Relaxed crystal structures

SrCO3 (Pmmn), relaxed in HSE06:
{"group": "Pmmn", "origin": 2, "cell": {"a": 5.145, "b": 5.187, "c": 4.45}, "sites": [["Sr", "2a", 0.25, 0.25, 0.1192], ["C", "2b", 0.25, 0.75, 0.4938], ["O", "2b", 0.25, 0.75, 0.2045], ["O", "4e", 0.25, 0.5353, 0.6342]]}

SrMg(CO3)2 (R-3), relaxed in HSE06:
{"group": "R-3", "cell": {"a": 4.907, "c": 16.635}, "sites": [["Sr", "3a", 0, 0, 0], ["Mg", "3b", 0, 0, 0.5], ["C", "6c", 0, 0, 0.2395], ["O", "18f", 0.227, -0.0576, 0.2411]]}

SrCa(CO3)2 (R-3), relaxed in HSE06:
{"group": "R-3", "cell": {"a": 5.107, "c": 17.768}, "sites": [["Sr", "3a", 0, 0, 0], ["Ca", "3b", 0, 0, 0.5], ["C", "6c", 0, 0, 0.2469], ["O", "18f", 0.2367, -0.026, 0.2474]]}

SrMg(CO3)2 (R32), relaxed in HSE06:
{"group": "R32", "cell": {"a": 4.895, "c": 16.88}, "sites": [["Sr", "3a", 0, 0, 0], ["Mg", "3b", 0, 0, 0.5], ["C", "6c", 0, 0, 0.2422], ["O", "18f", 0.2142, -0.0764, 0.2438]]}

SrZn(CO3)2 (R-3), relaxed in HSE06:
{"group": "R-3", "cell": {"a": 4.911, "c": 16.792}, "sites": [["Sr", "3a", 0, 0, 0], ["Zn", "3b", 0, 0, 0.5], ["C", "6c", 0, 0, 0.2393], ["O", "18f", 0.2326, -0.049, 0.2412]]}
